Relaxed surfaces of MnPt (P4/mmm)

Miller indices refer to the conventional cell with roughly a = 2.8 Å, c = 3.7 Å. A slab's termination, or an adsorbate's site, needn't be the most stable one. Unless it was free, the lattice is the bulk crystal's, which may come from another functional.

A (101) slab with H added as an adsorbate (1 H, 8 Mn and 8 Pt atoms), relaxed in RPBE with the first 8 atoms held:
17
Lattice="5.4837 0 0 2.5423 4.8587 0 0 0 21.061" pbc="T T F"
Mn 2.876 1.741 5.846
Mn 6.889 4.17 5.846
Pt 5.586 1.722 5.936
Pt 4.116 4.151 5.936
Mn 0.412 0.249 8.134
Pt 3.159 0.253 8.145
Pt 1.689 2.682 8.145
Mn 4.425 2.679 8.134
Mn 1.855 1.117 10.405
Pt 4.599 1.124 10.45
Pt 3.104 3.539 10.42
Mn 5.863 3.555 10.405
Pt 6.112 2.04 12.649
Pt 4.666 4.485 12.596
Mn 3.371 2.031 12.696
Mn 7.376 4.474 12.698
H 1.684 2.668 13.8

A (101) slab with H added as an adsorbate (1 H, 8 Mn and 8 Pt atoms, net moment 0.1 μB), relaxed in RPBE with the first 8 atoms held:
17
Lattice="5.4837 0 0 2.5423 4.8587 0 0 0 21.061" pbc="T T F"
Mn 2.876 1.741 5.846
Mn 6.889 4.17 5.846
Pt 5.586 1.722 5.936
Pt 4.116 4.151 5.936
Mn 0.412 0.249 8.134
Pt 3.159 0.253 8.145
Pt 1.689 2.682 8.145
Mn 4.425 2.679 8.134
Mn 1.852 1.121 10.428
Pt 4.59 1.12 10.426
Pt 3.12 3.548 10.426
Mn 5.872 3.555 10.413
Mn 3.394 2.055 12.69
Pt 6.135 2.093 12.685
Pt 4.699 4.466 12.685
Mn 7.402 4.481 12.697
H 1.708 1.034 13.673

A (101) slab (8 Mn and 8 Pt atoms), relaxed in RPBE with the first 8 atoms held:
16
Lattice="5.4837 0 0 2.5423 4.8587 0 0 0 21.061" pbc="T T F"
Mn 2.876 1.741 5.846
Mn 6.889 4.17 5.846
Pt 5.586 1.722 5.936
Pt 4.116 4.151 5.936
Mn 0.412 0.249 8.134
Pt 3.159 0.253 8.145
Pt 1.689 2.682 8.145
Mn 4.425 2.679 8.134
Mn 1.852 1.121 10.431
Pt 4.587 1.117 10.414
Pt 3.115 3.546 10.414
Mn 5.865 3.551 10.432
Pt 6.166 2.073 12.626
Pt 4.695 4.503 12.626
Mn 3.394 2.053 12.712
Mn 7.407 4.483 12.714
